Relaxed structures from a DFT study of an adlayer of NH2 on Mo(111)

They can include metastable forms and reference structures, such as a clean host or a free molecule. Learned potentials proposed many of the starting structures, and made any amorphous part.

A slab (H2Mo84N), relaxed in rev-vdW-DF2 with the first 42 atoms held:
87
Lattice="11.7814 0 0 -5.8907 10.203 0 0 0 25" pbc="T T F"
Mo 9.257 0.486 6
Mo 1.683 1.943 6
Mo 5.891 3.401 6
Mo -1.683 4.859 6
Mo 2.525 6.316 6
Mo 6.732 7.774 6
Mo -0.841 9.231 6
Mo 6.732 0.972 6.909
Mo -0.841 2.429 6.909
Mo 3.366 3.887 6.909
Mo 7.574 5.344 6.909
Mo 0 6.802 6.909
Mo 4.208 8.26 6.909
Mo -3.366 9.717 6.909
Mo 0 0 7.818
Mo 4.208 1.458 7.818
Mo 8.415 2.915 7.818
Mo 0.842 4.373 7.818
Mo 5.049 5.83 7.818
Mo -2.525 7.288 7.818
Mo 1.683 8.745 7.818
Mo 9.257 0.486 8.727
Mo 1.683 1.943 8.727
Mo 5.891 3.401 8.727
Mo -1.683 4.859 8.727
Mo 2.525 6.316 8.727
Mo 6.732 7.774 8.727
Mo -0.841 9.231 8.727
Mo 6.732 0.972 9.636
Mo -0.841 2.429 9.636
Mo 3.366 3.887 9.636
Mo 7.574 5.344 9.636
Mo 0 6.802 9.636
Mo 4.208 8.26 9.636
Mo -3.366 9.717 9.636
Mo 0 0 10.545
Mo 4.208 1.458 10.545
Mo 8.415 2.915 10.545
Mo 0.842 4.373 10.545
Mo 5.049 5.83 10.545
Mo -2.525 7.288 10.545
Mo 1.683 8.745 10.545
Mo 9.259 0.485 11.467
Mo 1.683 1.943 11.467
Mo 5.89 3.403 11.462
Mo -1.684 4.859 11.465
Mo 2.524 6.32 11.466
Mo 6.729 7.779 11.466
Mo -0.84 9.232 11.466
Mo 6.734 0.962 12.395
Mo -0.845 2.424 12.399
Mo 3.37 3.888 12.4
Mo 7.565 5.34 12.398
Mo 0 6.8 12.398
Mo 4.2 8.267 12.367
Mo -3.37 9.713 12.396
Mo 4.2 1.455 13.285
Mo 8.412 2.918 13.289
Mo 0.842 4.368 13.292
Mo 5.037 5.848 13.291
Mo -2.531 7.28 13.291
Mo 1.696 8.746 13.305
Mo 5.871 10.193 13.304
Mo 9.256 0.467 14.302
Mo 1.671 1.934 14.286
Mo 5.888 3.387 14.272
Mo -1.689 4.859 14.286
Mo 2.535 6.327 14.268
Mo 6.704 7.769 14.26
Mo -0.841 9.225 14.29
Mo 6.724 0.974 15.021
Mo -0.853 2.435 15.024
Mo 3.382 3.901 15.022
Mo 7.539 5.345 15.024
Mo 0.005 6.79 15.021
Mo -3.377 9.7 15.016
Mo 4.207 8.241 15.113
Mo 4.199 1.451 15.734
Mo 8.404 2.914 15.738
Mo 0.832 4.368 15.738
Mo -2.531 7.29 15.736
Mo 0.038 0.069 15.759
Mo 5.051 5.806 15.808
Mo 1.594 8.768 15.759
N 4.521 7.416 17.136
H 3.701 7.281 17.736
H 5.274 7.804 17.713

A slab (H2Mo84N), relaxed in rev-vdW-DF2 with the first 42 atoms held:
87
Lattice="11.7814 0 0 -5.8907 10.203 0 0 0 25" pbc="T T F"
Mo 9.257 0.486 6
Mo 1.683 1.943 6
Mo 5.891 3.401 6
Mo -1.683 4.859 6
Mo 2.525 6.316 6
Mo 6.732 7.774 6
Mo -0.841 9.231 6
Mo 6.732 0.972 6.909
Mo -0.841 2.429 6.909
Mo 3.366 3.887 6.909
Mo 7.574 5.344 6.909
Mo 0 6.802 6.909
Mo 4.208 8.26 6.909
Mo -3.366 9.717 6.909
Mo 0 0 7.818
Mo 4.208 1.458 7.818
Mo 8.415 2.915 7.818
Mo 0.842 4.373 7.818
Mo 5.049 5.83 7.818
Mo -2.525 7.288 7.818
Mo 1.683 8.745 7.818
Mo 9.257 0.486 8.727
Mo 1.683 1.943 8.727
Mo 5.891 3.401 8.727
Mo -1.683 4.859 8.727
Mo 2.525 6.316 8.727
Mo 6.732 7.774 8.727
Mo -0.841 9.231 8.727
Mo 6.732 0.972 9.636
Mo -0.841 2.429 9.636
Mo 3.366 3.887 9.636
Mo 7.574 5.344 9.636
Mo 0 6.802 9.636
Mo 4.208 8.26 9.636
Mo -3.366 9.717 9.636
Mo 0 0 10.545
Mo 4.208 1.458 10.545
Mo 8.415 2.915 10.545
Mo 0.842 4.373 10.545
Mo 5.049 5.83 10.545
Mo -2.525 7.288 10.545
Mo 1.683 8.745 10.545
Mo 9.254 0.481 11.466
Mo 1.684 1.942 11.463
Mo 5.89 3.404 11.466
Mo -1.683 4.858 11.464
Mo 2.526 6.319 11.466
Mo 6.729 7.772 11.465
Mo -0.84 9.231 11.466
Mo 6.732 0.965 12.397
Mo -0.839 2.416 12.396
Mo 3.366 3.888 12.396
Mo 7.57 5.341 12.397
Mo 0 6.797 12.401
Mo 4.197 8.245 12.367
Mo -3.375 9.716 12.398
Mo 4.208 1.454 13.285
Mo 8.418 2.917 13.292
Mo 0.833 4.37 13.287
Mo 5.033 5.845 13.303
Mo -2.529 7.292 13.291
Mo 1.692 8.735 13.307
Mo 5.874 10.185 13.291
Mo 9.26 0.464 14.262
Mo 1.686 1.951 14.27
Mo 5.886 3.408 14.29
Mo -1.691 4.857 14.284
Mo 2.527 6.328 14.306
Mo 6.706 7.779 14.264
Mo -0.839 9.229 14.29
Mo 6.741 0.974 15.02
Mo -0.836 2.399 15.022
Mo 3.357 3.88 15.019
Mo 7.57 5.358 15.022
Mo -0.011 6.788 15.026
Mo -3.398 9.725 15.019
Mo 4.212 8.268 15.116
Mo 4.201 1.452 15.735
Mo 8.403 2.912 15.736
Mo 0.834 4.362 15.737
Mo -2.532 7.286 15.737
Mo 0.006 0.019 15.808
Mo 5.059 5.745 15.759
Mo 1.589 8.748 15.761
N 4.775 8.954 17.136
H 5.308 8.313 17.733
H 4.059 9.403 17.716

A slab (H8Mo84N4), relaxed in rev-vdW-DF2 with the first 42 atoms held:
96
Lattice="11.7814 0 0 -5.8907 10.203 0 0 0 25" pbc="T T F"
Mo 9.257 0.486 6
Mo 1.683 1.943 6
Mo 5.891 3.401 6
Mo -1.683 4.859 6
Mo 2.525 6.316 6
Mo 6.732 7.774 6
Mo -0.841 9.231 6
Mo 6.732 0.972 6.909
Mo -0.841 2.429 6.909
Mo 3.366 3.887 6.909
Mo 7.574 5.344 6.909
Mo 0 6.802 6.909
Mo 4.208 8.26 6.909
Mo -3.366 9.717 6.909
Mo 0 0 7.818
Mo 4.208 1.458 7.818
Mo 8.415 2.915 7.818
Mo 0.842 4.373 7.818
Mo 5.049 5.83 7.818
Mo -2.525 7.288 7.818
Mo 1.683 8.745 7.818
Mo 9.257 0.486 8.727
Mo 1.683 1.943 8.727
Mo 5.891 3.401 8.727
Mo -1.683 4.859 8.727
Mo 2.525 6.316 8.727
Mo 6.732 7.774 8.727
Mo -0.841 9.231 8.727
Mo 6.732 0.972 9.636
Mo -0.841 2.429 9.636
Mo 3.366 3.887 9.636
Mo 7.574 5.344 9.636
Mo 0 6.802 9.636
Mo 4.208 8.26 9.636
Mo -3.366 9.717 9.636
Mo 0 0 10.545
Mo 4.208 1.458 10.545
Mo 8.415 2.915 10.545
Mo 0.842 4.373 10.545
Mo 5.049 5.83 10.545
Mo -2.525 7.288 10.545
Mo 1.683 8.745 10.545
Mo 9.254 0.482 11.467
Mo 1.681 1.942 11.464
Mo 5.891 3.406 11.465
Mo -1.689 4.863 11.465
Mo 2.526 6.319 11.47
Mo 6.73 7.777 11.469
Mo -0.84 9.228 11.465
Mo 6.756 0.962 12.357
Mo -0.857 2.418 12.381
Mo 3.373 3.882 12.388
Mo 7.561 5.35 12.369
Mo 0.001 6.79 12.361
Mo 4.196 8.266 12.369
Mo -3.372 9.713 12.381
Mo 4.223 1.45 13.298
Mo 8.385 2.918 13.308
Mo 0.839 4.37 13.3
Mo 5.052 5.852 13.316
Mo -2.537 7.27 13.327
Mo 1.684 8.736 13.325
Mo 5.876 10.189 13.312
Mo 1.654 1.927 14.238
Mo 5.905 3.384 14.217
Mo -1.702 4.847 14.205
Mo 2.531 6.337 14.241
Mo 6.721 7.757 14.248
Mo -0.843 9.243 14.158
Mo 9.242 0.453 14.276
Mo -0.889 2.434 15.019
Mo 3.39 3.873 15.017
Mo -3.346 9.719 15.028
Mo 6.732 0.956 15.099
Mo 7.537 5.347 15.109
Mo -0.01 6.752 15.061
Mo 4.195 8.255 15.124
Mo 0.853 4.299 15.737
Mo 0.036 0.06 15.755
Mo 4.171 1.464 15.796
Mo 8.456 2.936 15.812
Mo 5.008 5.805 15.82
Mo -2.478 7.346 15.783
Mo 1.569 8.696 15.818
N -0.148 7.833 16.995
N 5.862 1.264 17.124
N 8.212 4.665 17.105
N 4.518 7.419 17.151
H -0.794 8.619 17.186
H -2.668 4.976 17.489
H 6.101 2.133 17.613
H 5.289 7.816 17.698
H 5.924 0.507 17.811
H 3.71 7.317 17.773
H 7.523 4.686 17.865
H -0.002 7.313 17.868

A slab (H8Mo84N4), relaxed in rev-vdW-DF2 with the first 42 atoms held:
96
Lattice="11.7814 0 0 -5.8907 10.203 0 0 0 25" pbc="T T F"
Mo 9.257 0.486 6
Mo 1.683 1.943 6
Mo 5.891 3.401 6
Mo -1.683 4.859 6
Mo 2.525 6.316 6
Mo 6.732 7.774 6
Mo -0.841 9.231 6
Mo 6.732 0.972 6.909
Mo -0.841 2.429 6.909
Mo 3.366 3.887 6.909
Mo 7.574 5.344 6.909
Mo 0 6.802 6.909
Mo 4.208 8.26 6.909
Mo -3.366 9.717 6.909
Mo 0 0 7.818
Mo 4.208 1.458 7.818
Mo 8.415 2.915 7.818
Mo 0.842 4.373 7.818
Mo 5.049 5.83 7.818
Mo -2.525 7.288 7.818
Mo 1.683 8.745 7.818
Mo 9.257 0.486 8.727
Mo 1.683 1.943 8.727
Mo 5.891 3.401 8.727
Mo -1.683 4.859 8.727
Mo 2.525 6.316 8.727
Mo 6.732 7.774 8.727
Mo -0.841 9.231 8.727
Mo 6.732 0.972 9.636
Mo -0.841 2.429 9.636
Mo 3.366 3.887 9.636
Mo 7.574 5.344 9.636
Mo 0 6.802 9.636
Mo 4.208 8.26 9.636
Mo -3.366 9.717 9.636
Mo 0 0 10.545
Mo 4.208 1.458 10.545
Mo 8.415 2.915 10.545
Mo 0.842 4.373 10.545
Mo 5.049 5.83 10.545
Mo -2.525 7.288 10.545
Mo 1.683 8.745 10.545
Mo 9.253 0.495 11.464
Mo 1.679 1.948 11.465
Mo 5.896 3.401 11.47
Mo -1.688 4.86 11.469
Mo 2.524 6.315 11.46
Mo 6.731 7.772 11.468
Mo -0.839 9.23 11.468
Mo 6.752 0.977 12.364
Mo -0.853 2.441 12.365
Mo 3.372 3.862 12.364
Mo 7.558 5.343 12.367
Mo -0.011 6.795 12.37
Mo 4.222 8.26 12.377
Mo -3.374 9.717 12.391
Mo 11.765 0.019 13.3
Mo 4.223 1.448 13.302
Mo 8.414 2.923 13.329
Mo 0.835 4.354 13.32
Mo 5.045 5.808 13.321
Mo -2.549 7.281 13.314
Mo 1.68 8.763 13.306
Mo 2.506 6.329 14.146
Mo 9.253 0.494 14.244
Mo 1.647 1.945 14.225
Mo 5.907 3.386 14.244
Mo -1.699 4.835 14.228
Mo -0.851 9.231 14.22
Mo 6.723 7.745 14.257
Mo -0.003 6.789 15.012
Mo 4.217 8.247 15.025
Mo -3.389 9.738 15.029
Mo 6.748 0.973 15.102
Mo -0.859 2.439 15.118
Mo 3.365 3.82 15.052
Mo 7.537 5.348 15.11
Mo 1.706 8.681 15.745
Mo 4.189 1.407 15.807
Mo 8.414 2.966 15.842
Mo 0.933 4.473 15.802
Mo 4.899 5.834 15.789
Mo -2.502 7.323 15.751
Mo 5.898 10.183 15.799
N 2.928 4.841 16.956
N 5.829 0.973 17.126
N -0.523 1.582 17.137
N 8.145 4.677 17.133
H 2.72 5.837 17.141
H -2.752 5.013 17.538
H 5.76 0.08 17.626
H 10.445 1.432 17.744
H 0.229 1.979 17.71
H 6.147 1.682 17.795
H 3.09 4.368 17.853
H 7.43 4.714 17.867

A slab (H8Mo84N4), relaxed in rev-vdW-DF2 with the first 42 atoms held:
96
Lattice="11.7814 0 0 -5.8907 10.203 0 0 0 25" pbc="T T F"
Mo 9.257 0.486 6
Mo 1.683 1.943 6
Mo 5.891 3.401 6
Mo -1.683 4.859 6
Mo 2.525 6.316 6
Mo 6.732 7.774 6
Mo -0.841 9.231 6
Mo 6.732 0.972 6.909
Mo -0.841 2.429 6.909
Mo 3.366 3.887 6.909
Mo 7.574 5.344 6.909
Mo 0 6.802 6.909
Mo 4.208 8.26 6.909
Mo -3.366 9.717 6.909
Mo 0 0 7.818
Mo 4.208 1.458 7.818
Mo 8.415 2.915 7.818
Mo 0.842 4.373 7.818
Mo 5.049 5.83 7.818
Mo -2.525 7.288 7.818
Mo 1.683 8.745 7.818
Mo 9.257 0.486 8.727
Mo 1.683 1.943 8.727
Mo 5.891 3.401 8.727
Mo -1.683 4.859 8.727
Mo 2.525 6.316 8.727
Mo 6.732 7.774 8.727
Mo -0.841 9.231 8.727
Mo 6.732 0.972 9.636
Mo -0.841 2.429 9.636
Mo 3.366 3.887 9.636
Mo 7.574 5.344 9.636
Mo 0 6.802 9.636
Mo 4.208 8.26 9.636
Mo -3.366 9.717 9.636
Mo 0 0 10.545
Mo 4.208 1.458 10.545
Mo 8.415 2.915 10.545
Mo 0.842 4.373 10.545
Mo 5.049 5.83 10.545
Mo -2.525 7.288 10.545
Mo 1.683 8.745 10.545
Mo 9.258 0.481 11.467
Mo 1.682 1.944 11.463
Mo 5.894 3.402 11.464
Mo -1.682 4.859 11.466
Mo 2.521 6.314 11.464
Mo 6.733 7.772 11.469
Mo -0.845 9.226 11.469
Mo 6.742 0.967 12.385
Mo -0.826 2.418 12.36
Mo 3.364 3.894 12.378
Mo 7.585 5.334 12.357
Mo -0.014 6.786 12.357
Mo 4.193 8.246 12.361
Mo -3.373 9.715 12.384
Mo 4.21 1.459 13.3
Mo 8.43 2.923 13.308
Mo 0.819 4.365 13.319
Mo 5.056 5.847 13.306
Mo -2.531 7.268 13.327
Mo 1.673 8.73 13.305
Mo 5.872 10.194 13.309
Mo 9.262 0.498 14.216
Mo 1.671 1.957 14.25
Mo 5.883 3.416 14.213
Mo 2.489 6.325 14.229
Mo 6.714 7.763 14.224
Mo -0.838 9.207 14.233
Mo -1.691 4.851 14.251
Mo 6.745 0.979 15.027
Mo 3.38 3.918 15.019
Mo -3.386 9.728 15.021
Mo -0.843 2.39 15.102
Mo 7.549 5.314 15.101
Mo -0.013 6.8 15.105
Mo 4.172 8.257 15.094
Mo 4.205 1.45 15.733
Mo 8.41 2.863 15.813
Mo 0.906 4.339 15.767
Mo 5.016 5.773 15.815
Mo -2.565 7.338 15.761
Mo 1.641 8.762 15.807
Mo -5.857 10.165 15.813
N 10.088 2.652 17.144
N 6.66 5.33 17.134
N 0.627 7.413 17.141
N 4.74 8.943 17.134
H 6.582 4.441 17.641
H -1.428 3.495 17.663
H 1.224 6.774 17.677
H 4 9.407 17.675
H 10.135 1.861 17.794
H 7.003 6.038 17.794
H -0.082 7.793 17.776
H 5.21 8.284 17.763

A slab (H8Mo84N4), relaxed in rev-vdW-DF2 with the first 42 atoms held:
96
Lattice="11.7814 0 0 -5.8907 10.203 0 0 0 25" pbc="T T F"
Mo 9.257 0.486 6
Mo 1.683 1.943 6
Mo 5.891 3.401 6
Mo -1.683 4.859 6
Mo 2.525 6.316 6
Mo 6.732 7.774 6
Mo -0.841 9.231 6
Mo 6.732 0.972 6.909
Mo -0.841 2.429 6.909
Mo 3.366 3.887 6.909
Mo 7.574 5.344 6.909
Mo 0 6.802 6.909
Mo 4.208 8.26 6.909
Mo -3.366 9.717 6.909
Mo 0 0 7.818
Mo 4.208 1.458 7.818
Mo 8.415 2.915 7.818
Mo 0.842 4.373 7.818
Mo 5.049 5.83 7.818
Mo -2.525 7.288 7.818
Mo 1.683 8.745 7.818
Mo 9.257 0.486 8.727
Mo 1.683 1.943 8.727
Mo 5.891 3.401 8.727
Mo -1.683 4.859 8.727
Mo 2.525 6.316 8.727
Mo 6.732 7.774 8.727
Mo -0.841 9.231 8.727
Mo 6.732 0.972 9.636
Mo -0.841 2.429 9.636
Mo 3.366 3.887 9.636
Mo 7.574 5.344 9.636
Mo 0 6.802 9.636
Mo 4.208 8.26 9.636
Mo -3.366 9.717 9.636
Mo 0 0 10.545
Mo 4.208 1.458 10.545
Mo 8.415 2.915 10.545
Mo 0.842 4.373 10.545
Mo 5.049 5.83 10.545
Mo -2.525 7.288 10.545
Mo 1.683 8.745 10.545
Mo 9.253 0.495 11.464
Mo 1.679 1.949 11.465
Mo 5.896 3.402 11.47
Mo -1.688 4.86 11.469
Mo 2.524 6.315 11.46
Mo 6.731 7.772 11.468
Mo -0.839 9.23 11.467
Mo 6.752 0.977 12.364
Mo -0.854 2.441 12.365
Mo 3.371 3.863 12.364
Mo 7.558 5.343 12.366
Mo -0.011 6.795 12.37
Mo 4.223 8.259 12.377
Mo -3.374 9.717 12.391
Mo 11.765 0.019 13.3
Mo 4.223 1.448 13.302
Mo 8.414 2.923 13.329
Mo 0.834 4.354 13.321
Mo 5.045 5.809 13.322
Mo -2.549 7.281 13.314
Mo 1.68 8.763 13.306
Mo 2.506 6.329 14.146
Mo 9.254 0.493 14.244
Mo 1.648 1.945 14.225
Mo 5.907 3.387 14.243
Mo -1.701 4.835 14.233
Mo -0.851 9.231 14.219
Mo 6.723 7.745 14.257
Mo -0.002 6.789 15.013
Mo 4.217 8.247 15.025
Mo -3.39 9.739 15.027
Mo 6.748 0.973 15.101
Mo -0.86 2.438 15.119
Mo 3.365 3.819 15.053
Mo 7.537 5.347 15.112
Mo 1.706 8.682 15.744
Mo 4.19 1.407 15.807
Mo 8.411 2.961 15.842
Mo 0.933 4.473 15.802
Mo 4.897 5.834 15.79
Mo -2.501 7.327 15.75
Mo 5.898 10.183 15.799
N 2.929 4.843 16.956
N 5.828 0.967 17.125
N -0.51 1.586 17.138
N 8.106 4.656 17.141
H 2.718 5.838 17.139
H 5.756 0.071 17.62
H -2.808 5.005 17.567
H 0.25 1.98 17.702
H 10.464 1.444 17.752
H 6.148 1.671 17.798
H 3.09 4.371 17.854
H 7.372 4.679 17.858

A slab (H14Mo84N7), relaxed in rev-vdW-DF2 with the first 42 atoms held:
105
Lattice="11.7814 0 0 -5.8907 10.203 0 0 0 25" pbc="T T F"
Mo 9.257 0.486 6
Mo 1.683 1.943 6
Mo 5.891 3.401 6
Mo -1.683 4.859 6
Mo 2.525 6.316 6
Mo 6.732 7.774 6
Mo -0.841 9.231 6
Mo 6.732 0.972 6.909
Mo -0.841 2.429 6.909
Mo 3.366 3.887 6.909
Mo 7.574 5.344 6.909
Mo 0 6.802 6.909
Mo 4.208 8.26 6.909
Mo -3.366 9.717 6.909
Mo 0 0 7.818
Mo 4.208 1.458 7.818
Mo 8.415 2.915 7.818
Mo 0.842 4.373 7.818
Mo 5.049 5.83 7.818
Mo -2.525 7.288 7.818
Mo 1.683 8.745 7.818
Mo 9.257 0.486 8.727
Mo 1.683 1.943 8.727
Mo 5.891 3.401 8.727
Mo -1.683 4.859 8.727
Mo 2.525 6.316 8.727
Mo 6.732 7.774 8.727
Mo -0.841 9.231 8.727
Mo 6.732 0.972 9.636
Mo -0.841 2.429 9.636
Mo 3.366 3.887 9.636
Mo 7.574 5.344 9.636
Mo 0 6.802 9.636
Mo 4.208 8.26 9.636
Mo -3.366 9.717 9.636
Mo 0 0 10.545
Mo 4.208 1.458 10.545
Mo 8.415 2.915 10.545
Mo 0.842 4.373 10.545
Mo 5.049 5.83 10.545
Mo -2.525 7.288 10.545
Mo 1.683 8.745 10.545
Mo 9.256 0.484 11.459
Mo 1.685 1.941 11.47
Mo 5.891 3.402 11.467
Mo -1.689 4.857 11.464
Mo 2.527 6.312 11.469
Mo 6.725 7.777 11.473
Mo -0.848 9.23 11.469
Mo 6.741 0.961 12.354
Mo -0.836 2.44 12.364
Mo 3.381 3.876 12.358
Mo 7.561 5.331 12.362
Mo -0.024 6.789 12.358
Mo 4.203 8.266 12.351
Mo -3.372 9.726 12.365
Mo 0.006 0.008 13.335
Mo 4.21 1.449 13.329
Mo 8.408 2.911 13.329
Mo 0.849 4.378 13.312
Mo 5.046 5.829 13.329
Mo -2.557 7.285 13.316
Mo 1.667 8.722 13.312
Mo 9.239 0.477 14.147
Mo 1.672 1.927 14.214
Mo 5.891 3.394 14.205
Mo -1.72 4.857 14.205
Mo 2.525 6.302 14.189
Mo 6.751 7.775 14.211
Mo -0.847 9.244 14.192
Mo 6.755 0.926 15.09
Mo -0.822 2.487 15.064
Mo 3.379 3.866 15.09
Mo 7.552 5.324 15.127
Mo -0.065 6.789 15.078
Mo 4.189 8.275 15.072
Mo -3.367 9.712 15.126
Mo 11.669 0.09 15.803
Mo 4.246 1.464 15.821
Mo 8.475 2.833 15.801
Mo 0.84 4.368 15.809
Mo 5.033 5.856 15.816
Mo -2.56 7.3 15.848
Mo 1.661 8.714 15.807
N 10.282 1.583 16.973
H 9.544 0.877 17.123
N 6.02 1.578 17.093
N 2.459 3.825 17.129
N 0.679 7.319 17.123
N 4.724 7.542 17.126
N 8.293 5.834 17.153
N -2.764 9.05 17.153
H 6.153 2.551 17.399
H -1.87 9.387 17.532
H 2.34 2.902 17.566
H -2.805 5.193 17.575
H 1.281 6.64 17.606
H 5.58 7.922 17.55
H 2.852 4.455 17.836
H -0.032 7.621 17.797
H 3.989 7.561 17.842
H 6.194 0.961 17.893
H 10.593 1.949 17.88
H 7.62 6.094 17.882
H -3.455 9.102 17.909

A slab (H14Mo84N7), relaxed in rev-vdW-DF2 with the first 42 atoms held:
105
Lattice="11.7814 0 0 -5.8907 10.203 0 0 0 25" pbc="T T F"
Mo 9.257 0.486 6
Mo 1.683 1.943 6
Mo 5.891 3.401 6
Mo -1.683 4.859 6
Mo 2.525 6.316 6
Mo 6.732 7.774 6
Mo -0.841 9.231 6
Mo 6.732 0.972 6.909
Mo -0.841 2.429 6.909
Mo 3.366 3.887 6.909
Mo 7.574 5.344 6.909
Mo 0 6.802 6.909
Mo 4.208 8.26 6.909
Mo -3.366 9.717 6.909
Mo 0 0 7.818
Mo 4.208 1.458 7.818
Mo 8.415 2.915 7.818
Mo 0.842 4.373 7.818
Mo 5.049 5.83 7.818
Mo -2.525 7.288 7.818
Mo 1.683 8.745 7.818
Mo 9.257 0.486 8.727
Mo 1.683 1.943 8.727
Mo 5.891 3.401 8.727
Mo -1.683 4.859 8.727
Mo 2.525 6.316 8.727
Mo 6.732 7.774 8.727
Mo -0.841 9.231 8.727
Mo 6.732 0.972 9.636
Mo -0.841 2.429 9.636
Mo 3.366 3.887 9.636
Mo 7.574 5.344 9.636
Mo 0 6.802 9.636
Mo 4.208 8.26 9.636
Mo -3.366 9.717 9.636
Mo 0 0 10.545
Mo 4.208 1.458 10.545
Mo 8.415 2.915 10.545
Mo 0.842 4.373 10.545
Mo 5.049 5.83 10.545
Mo -2.525 7.288 10.545
Mo 1.683 8.745 10.545
Mo 9.25 0.48 11.46
Mo 1.681 1.939 11.461
Mo 5.891 3.4 11.47
Mo -1.69 4.862 11.469
Mo 2.519 6.31 11.469
Mo 6.732 7.773 11.467
Mo -0.844 9.227 11.475
Mo 6.749 0.957 12.356
Mo -0.856 2.414 12.351
Mo 3.352 3.874 12.353
Mo 7.57 5.357 12.357
Mo -0.01 6.784 12.364
Mo 4.209 8.242 12.358
Mo -3.366 9.733 12.368
Mo 4.219 1.454 13.319
Mo 8.406 2.917 13.316
Mo 0.818 4.364 13.318
Mo 5.042 5.82 13.32
Mo -2.525 7.302 13.333
Mo 1.677 8.72 13.325
Mo 5.886 10.195 13.319
Mo 9.261 0.475 14.182
Mo 1.67 1.945 14.196
Mo 5.889 3.397 14.186
Mo -1.674 4.843 14.211
Mo 2.516 6.321 14.211
Mo 6.728 7.789 14.199
Mo -0.848 9.22 14.207
Mo 6.76 0.948 15.087
Mo -0.876 2.397 15.088
Mo 3.34 3.878 15.078
Mo 7.57 5.368 15.083
Mo -0.01 6.783 15.122
Mo 4.218 8.232 15.099
Mo -3.36 9.77 15.107
Mo 4.207 1.458 15.815
Mo 8.392 2.916 15.807
Mo 0.804 4.312 15.812
Mo 5.027 5.804 15.811
Mo -2.564 7.298 15.818
Mo 1.687 8.726 15.815
Mo 5.839 10.189 15.816
N 5.869 1.161 17.146
N -0.048 2.806 17.118
N 3.92 4.528 17.144
N 7.996 4.565 17.136
N -3.44 8.797 17.115
N 4.36 9.187 17.098
N 0.486 7.529 17.165
H 3.666 9.878 17.412
H 0.678 2.186 17.499
H -4.344 8.489 17.497
H 8.821 4.952 17.611
H 5.906 0.324 17.739
H 6.22 1.941 17.713
H 4.406 3.844 17.735
H 3.19 4.96 17.721
H -0.27 7.993 17.684
H 7.223 4.569 17.812
H 0.937 6.876 17.814
H -0.705 3.03 17.872
H 4.612 8.596 17.896
H -2.925 9.264 17.869

A slab (H14Mo84N7), relaxed in rev-vdW-DF2 with the first 42 atoms held:
105
Lattice="11.7814 0 0 -5.8907 10.203 0 0 0 25" pbc="T T F"
Mo 9.257 0.486 6
Mo 1.683 1.943 6
Mo 5.891 3.401 6
Mo -1.683 4.859 6
Mo 2.525 6.316 6
Mo 6.732 7.774 6
Mo -0.841 9.231 6
Mo 6.732 0.972 6.909
Mo -0.841 2.429 6.909
Mo 3.366 3.887 6.909
Mo 7.574 5.344 6.909
Mo 0 6.802 6.909
Mo 4.208 8.26 6.909
Mo -3.366 9.717 6.909
Mo 0 0 7.818
Mo 4.208 1.458 7.818
Mo 8.415 2.915 7.818
Mo 0.842 4.373 7.818
Mo 5.049 5.83 7.818
Mo -2.525 7.288 7.818
Mo 1.683 8.745 7.818
Mo 9.257 0.486 8.727
Mo 1.683 1.943 8.727
Mo 5.891 3.401 8.727
Mo -1.683 4.859 8.727
Mo 2.525 6.316 8.727
Mo 6.732 7.774 8.727
Mo -0.841 9.231 8.727
Mo 6.732 0.972 9.636
Mo -0.841 2.429 9.636
Mo 3.366 3.887 9.636
Mo 7.574 5.344 9.636
Mo 0 6.802 9.636
Mo 4.208 8.26 9.636
Mo -3.366 9.717 9.636
Mo 0 0 10.545
Mo 4.208 1.458 10.545
Mo 8.415 2.915 10.545
Mo 0.842 4.373 10.545
Mo 5.049 5.83 10.545
Mo -2.525 7.288 10.545
Mo 1.683 8.745 10.545
Mo 9.256 0.484 11.459
Mo 1.685 1.941 11.47
Mo 5.892 3.402 11.467
Mo -1.689 4.858 11.464
Mo 2.527 6.312 11.469
Mo 6.725 7.777 11.473
Mo -0.848 9.23 11.469
Mo 6.741 0.961 12.354
Mo -0.836 2.44 12.364
Mo 3.381 3.876 12.358
Mo 7.561 5.332 12.363
Mo -0.024 6.789 12.358
Mo 4.203 8.266 12.351
Mo -3.372 9.726 12.365
Mo 0.006 0.008 13.335
Mo 4.21 1.449 13.328
Mo 8.408 2.912 13.329
Mo 0.849 4.378 13.312
Mo 5.046 5.829 13.33
Mo -2.557 7.285 13.316
Mo 1.667 8.722 13.312
Mo 9.238 0.476 14.146
Mo 1.673 1.928 14.214
Mo 5.891 3.394 14.205
Mo -1.721 4.857 14.207
Mo 2.525 6.301 14.188
Mo 6.75 7.776 14.211
Mo -0.846 9.244 14.19
Mo 6.755 0.926 15.09
Mo -0.822 2.486 15.064
Mo 3.379 3.866 15.091
Mo 7.552 5.325 15.127
Mo -0.065 6.789 15.078
Mo 4.188 8.275 15.074
Mo -3.367 9.714 15.125
Mo 11.669 0.092 15.803
Mo 4.245 1.463 15.821
Mo 8.476 2.831 15.801
Mo 0.84 4.368 15.809
Mo 5.034 5.856 15.816
Mo -2.558 7.303 15.848
Mo 1.661 8.713 15.807
N 10.271 1.59 16.971
H 9.543 0.873 17.119
N 6.02 1.578 17.092
N 2.46 3.829 17.129
N 0.681 7.316 17.123
N 4.722 7.541 17.127
N -2.749 9.061 17.149
N 8.283 5.848 17.155
H 6.151 2.552 17.398
H -1.849 9.393 17.52
H 2.342 2.907 17.569
H -2.824 5.205 17.587
H 1.284 6.638 17.605
H 5.575 7.926 17.552
H 2.851 4.462 17.835
H -0.031 7.616 17.799
H 3.986 7.557 17.842
H 6.195 0.962 17.894
H 10.579 1.956 17.88
H 7.605 6.119 17.875
H -3.434 9.12 17.909
